Relaxed structures from a DFT study of the aqueous cleavage of the Ga-O bond of Ga(OH)2(H2O)-OIn(OH)2(H2O) (a cluster model of an oxide of In, Ga, Zn or Sn, such as IGZO or ITO) by HF2⁻; 3 further explicit waters

They can include metastable forms and fragments. Learned potentials proposed many of the starting structures.

The reactants' complex (2 F, 1 Ga, 15 H, 1 In and 10 O atoms, charge -1, singlet), relaxed in B3LYP-D4 in a continuum of water:
29
pbc="F F F"
O -2.57 -2.28 -0.458
In -1.132 -0.857 -0.035
O -1.14 0.401 -1.876
O 0.501 -1.967 -1.17
O 0.283 0.483 0.914
Ga 2.129 0.001 0.994
O 2.536 -0.379 -0.784
O 3.149 1.249 1.879
O 2.032 -1.618 1.916
F 1.162 1.381 -2.233
F -2.421 2.438 -0.866
O 0.156 2.921 -0.319
O -0.551 -2.102 1.778
O -2.649 0.604 0.814
H -3.155 -1.948 -1.155
H -1.675 1.214 -1.652
H 1.374 -1.453 -1.086
H 0.669 -2.849 -0.801
H -3.549 0.242 0.783
H 3.473 1.933 1.274
H -0.203 0.753 -2.067
H 2.415 -1.569 2.804
H 2.13 0.325 -1.355
H 0.589 2.46 -1.083
H -0.81 2.872 -0.524
H 0.447 -2.017 1.92
H -0.736 -3.048 1.658
H -2.642 1.413 0.185
H 0.189 1.4 0.543

The products' complex (2 F, 1 Ga, 15 H, 1 In and 10 O atoms, charge -1, singlet), relaxed in B3LYP-D4 in a continuum of water:
29
pbc="F F F"
O 0.786 1.856 -0.736
In 0.977 -0.254 -1.486
O 1.593 0.099 -3.427
O 2.446 -0.482 -0.024
O -1.088 -0.482 -1.393
Ga 0.082 0.299 2.703
O 0.89 -1.199 2.039
O 0.71 1.844 1.903
O 1.076 -2.602 -1.65
F -1.751 0.205 2.532
F 0.283 0.387 4.52
O -2.752 0.929 0.081
O -0.139 -3.234 0.659
O -1.614 3.028 -1.189
H -0.063 2.308 -0.987
H 2.466 0.52 -3.415
H 3.007 -1.237 -0.257
H -1.317 -1.422 -1.444
H 0.78 1.862 0.271
H 0.27 2.64 2.238
H 0.564 -2.942 -2.401
H 0.603 -2.929 -0.829
H 1.529 -0.94 1.316
H -2.462 0.76 1.001
H -2.145 0.347 -0.466
H 0.158 -2.463 1.224
H -1.097 -3.122 0.56
H -2.111 2.361 -0.643
H -1.68 3.862 -0.7

An intermediate (2 F, 1 Ga, 15 H, 1 In and 10 O atoms, charge -1, singlet), relaxed in B3LYP-D4 in a continuum of water:
29
pbc="F F F"
O 0.908 -2.147 3.125
In 0.814 -1.151 1.322
O -1.434 -1.436 1.346
O 2.903 -0.925 1.076
O 0.537 0.997 1.171
Ga -0.986 1.9 0.537
O -2.368 1.045 1.414
O -1.046 1.791 -1.311
O 0.635 -1.841 -0.764
F -0.838 3.647 1.045
F -1.81 -2.412 -0.988
O -2.79 -0.224 -2.151
O 1.132 0.379 -2.167
O 2.895 1.33 -0.216
H 0.009 -2.385 3.397
H -1.89 -0.546 1.397
H 3.264 -1.692 0.607
H 3.077 0.452 0.251
H -3.223 1.172 0.975
H -1.193 2.648 -1.739
H 0.833 -1.05 -1.352
H -0.325 -2.107 -0.959
H -1.705 -1.836 0.463
H -2.185 0.495 -1.862
H -2.431 -1.042 -1.728
H 0.336 0.918 -1.928
H 1.85 0.773 -1.626
H 3.673 1.891 -0.088
H 1.357 1.355 0.754

An intermediate (2 F, 1 Ga, 15 H, 1 In and 10 O atoms, charge -1, singlet), relaxed in B3LYP-D4 in a continuum of water:
29
pbc="F F F"
O 0.895 0.257 2.673
In 1.481 0.613 0.479
O 1.717 1.048 -1.736
O 1.773 -1.411 0.199
O -0.462 1.494 0.261
Ga -1.878 0.851 -0.904
O -3.21 2.037 -1.443
O -1.812 -0.961 -1.382
O 2.965 1.876 1.127
F -2.884 0.428 0.717
F -0.726 1.344 -2.435
O 2.436 -1.502 -2.357
O -1.548 -0.777 2.582
O -0.778 -2.567 0.525
H 0.887 1.076 3.193
H 0.792 1.189 -2.099
H 2.222 -1.595 -1.378
H -0.839 1.63 1.145
H -0.038 -0.108 2.719
H -1.295 -1.057 -2.195
H -1.045 -2.107 1.346
H 3.335 2.351 0.367
H -2.941 2.455 -2.273
H 2.041 0.203 -2.143
H 3.382 -1.695 -2.436
H -2.119 -0.29 1.924
H -2.086 -0.903 3.378
H -1.178 -2.006 -0.195
H 0.915 -1.873 0.339
